Relaxed structures: P63/mmc Ti(10-10) on Pm-3m RbCaF3(100)

3 cells of Ti(10-10) on 2 of RbCaF3(100), with [0001] along [010]; the film is strained by +1.0% and −4.3% in the plane and +1.8% along its normal. The learned potential PET-MAD placed the film on the substrate, for up to three pairs of terminations. DFT then relaxed up to 6 Å on each side of the interface, with the rest of the substrate held and the rest of the film rigid, and the same atoms of each slab alone.

The interface (Ca10F30Rb10Ti30), relaxed in r2SCAN+rVV10:
80
Lattice="4.4376 0 0 0 8.8753 0 0 0 48" pbc="T T F"
F 2.217 2.223 7.336
F 2.217 6.66 7.336
Rb 4.436 4.436 7.555
Rb 4.436 8.874 7.555
Ca 2.214 2.217 9.539
Ca 2.214 6.655 9.539
F 2.213 0 9.576
F 4.434 2.214 9.572
F 2.213 4.437 9.576
F 4.434 6.652 9.572
F 2.22 2.222 11.771
Rb 4.432 4.434 11.802
F 2.22 6.659 11.771
Rb 4.432 8.871 11.802
F 2.219 0 13.987
F 0 2.219 13.987
Ca 2.219 2.219 13.987
F 2.219 4.438 13.987
F 0 6.657 13.987
Ca 2.219 6.657 13.987
Rb 0 0 16.206
F 2.219 2.219 16.206
Rb 0 4.438 16.206
F 2.219 6.657 16.206
F 2.219 0 18.424
F 0 2.219 18.424
Ca 2.219 2.219 18.424
F 2.219 4.438 18.424
F 0 6.657 18.424
Ca 2.219 6.657 18.424
Rb 0 0 20.643
F 2.219 2.219 20.643
Rb 0 4.438 20.643
F 2.219 6.657 20.643
F 2.219 0 22.862
F 0 2.219 22.862
Ca 2.219 2.219 22.862
F 2.219 4.438 22.862
F 0 6.657 22.862
Ca 2.219 6.657 22.862
Rb 0.004 0.009 24.807
Rb 4.376 4.456 24.977
F 2.252 1.9 25.104
F 2.258 6.992 25.097
F 2.153 4.465 26.459
Ca 2.174 2.4 27.297
Ca 2.138 6.555 27.304
F 0.65 8.736 27.408
F 4.399 2.777 27.546
F 4.371 6.015 27.562
Ti 0.234 8.814 29.343
Ti 0.014 2.869 29.616
Ti 4.435 5.879 29.602
Ti 2.289 1.365 30.523
Ti 2.281 7.377 30.543
Ti 2.236 4.376 30.552
Ti 0.04 1.417 32.162
Ti 0.025 4.413 32.195
Ti 0.04 7.395 32.163
Ti 2.255 2.931 33.077
Ti 2.256 5.881 33.083
Ti 2.255 8.841 33.118
Ti 0.04 2.929 34.771
Ti 0.04 5.888 34.771
Ti 0.04 8.846 34.771
Ti 2.26 1.455 35.657
Ti 2.26 4.414 35.657
Ti 2.26 7.372 35.657
Ti 0.035 1.432 37.335
Ti 0.035 4.39 37.335
Ti 0.035 7.348 37.335
Ti 2.25 2.922 38.186
Ti 2.25 5.88 38.186
Ti 2.25 8.839 38.186
Ti 0.036 2.892 39.802
Ti 0.036 5.85 39.802
Ti 0.036 8.809 39.802
Ti 2.252 1.424 40.642
Ti 2.252 4.382 40.642
Ti 2.252 7.341 40.642

The strained slab of P63/mmc Ti(10-10) alone (Ti30), relaxed in r2SCAN+rVV10:
30
Lattice="4.4376 0 0 0 8.8753 0 0 0 24" pbc="T T F"
Ti 0.057 0.065 6.439
Ti 0.057 3.026 6.437
Ti 0.056 5.984 6.437
Ti 2.276 1.578 7.319
Ti 2.276 4.536 7.319
Ti 2.276 7.494 7.319
Ti 0.057 1.45 8.982
Ti 0.057 4.409 8.982
Ti 0.057 7.367 8.982
Ti 2.277 2.947 9.87
Ti 2.277 5.905 9.87
Ti 2.277 8.864 9.869
Ti 0.059 2.931 11.55
Ti 0.059 5.889 11.55
Ti 0.059 8.848 11.55
Ti 2.279 1.457 12.437
Ti 2.279 4.415 12.437
Ti 2.279 7.374 12.437
Ti 0.054 1.433 14.115
Ti 0.054 4.392 14.115
Ti 0.054 7.35 14.115
Ti 2.27 2.924 14.966
Ti 2.27 5.882 14.966
Ti 2.27 8.841 14.966
Ti 0.056 2.893 16.581
Ti 0.056 5.852 16.581
Ti 0.056 8.81 16.581
Ti 2.272 1.425 17.421
Ti 2.272 4.384 17.421
Ti 2.272 7.342 17.421

The interface (Ca10F30Rb10Ti30), relaxed in r2SCAN+rVV10:
80
Lattice="4.4376 0 0 0 8.8753 0 0 0 48" pbc="T T F"
F 2.211 0 7.371
Ca 2.216 2.218 7.381
F 4.434 2.216 7.376
F 2.211 4.437 7.371
Ca 2.216 6.655 7.381
F 4.434 6.654 7.376
Rb 4.434 0 9.518
F 2.22 2.219 9.539
Rb 4.434 4.438 9.518
F 2.22 6.656 9.539
F 2.219 0 11.761
F 0 2.219 11.761
Ca 2.219 2.219 11.761
F 2.219 4.438 11.761
F 0 6.657 11.761
Ca 2.219 6.657 11.761
Rb 0 0 13.98
F 2.219 2.219 13.98
Rb 0 4.438 13.98
F 2.219 6.657 13.98
F 2.219 0 16.199
F 0 2.219 16.199
Ca 2.219 2.219 16.199
F 2.219 4.438 16.199
F 0 6.657 16.199
Ca 2.219 6.657 16.199
Rb 0 0 18.418
F 2.219 2.219 18.418
Rb 0 4.438 18.418
F 2.219 6.657 18.418
F 2.219 0 20.637
F 0 2.219 20.637
Ca 2.219 2.219 20.637
F 2.219 4.438 20.637
F 0 6.657 20.637
Ca 2.219 6.657 20.637
Rb 0.003 0.004 22.795
Rb 0.002 4.441 22.81
F 2.222 2.321 22.861
F 2.222 6.565 22.86
F 2.224 0.008 24.779
F 0.005 2.255 25.006
F 0.005 6.643 25.002
Ca 2.224 2.214 25.076
Ca 2.224 6.678 25.074
F 2.224 4.446 25.183
Rb 0.006 0.008 26.868
Rb 0.006 4.453 27.033
F 2.225 1.728 27.328
F 2.226 7.156 27.326
Ti 2.226 1.634 29.359
Ti 2.227 7.25 29.358
Ti 2.228 4.443 29.981
Ti 0.007 0.004 30.506
Ti 0.006 2.839 30.539
Ti 0.007 6.048 30.537
Ti 2.225 0.001 32.073
Ti 2.224 2.877 32.187
Ti 2.225 5.999 32.186
Ti 0.006 4.442 32.992
Ti 0.006 1.454 33.092
Ti 0.006 7.428 33.092
Ti 2.227 1.48 34.755
Ti 2.227 4.439 34.755
Ti 2.227 7.397 34.755
Ti 0.009 0.006 35.642
Ti 0.009 2.965 35.642
Ti 0.009 5.923 35.642
Ti 2.222 2.941 37.319
Ti 2.222 5.899 37.319
Ti 2.222 8.858 37.319
Ti 0 1.473 38.17
Ti 0 4.431 38.17
Ti 0 7.39 38.17
Ti 2.223 1.442 39.786
Ti 2.223 4.401 39.786
Ti 2.223 7.359 39.786
Ti 0.002 2.933 40.626
Ti 0.002 5.891 40.626
Ti 0.002 8.85 40.626
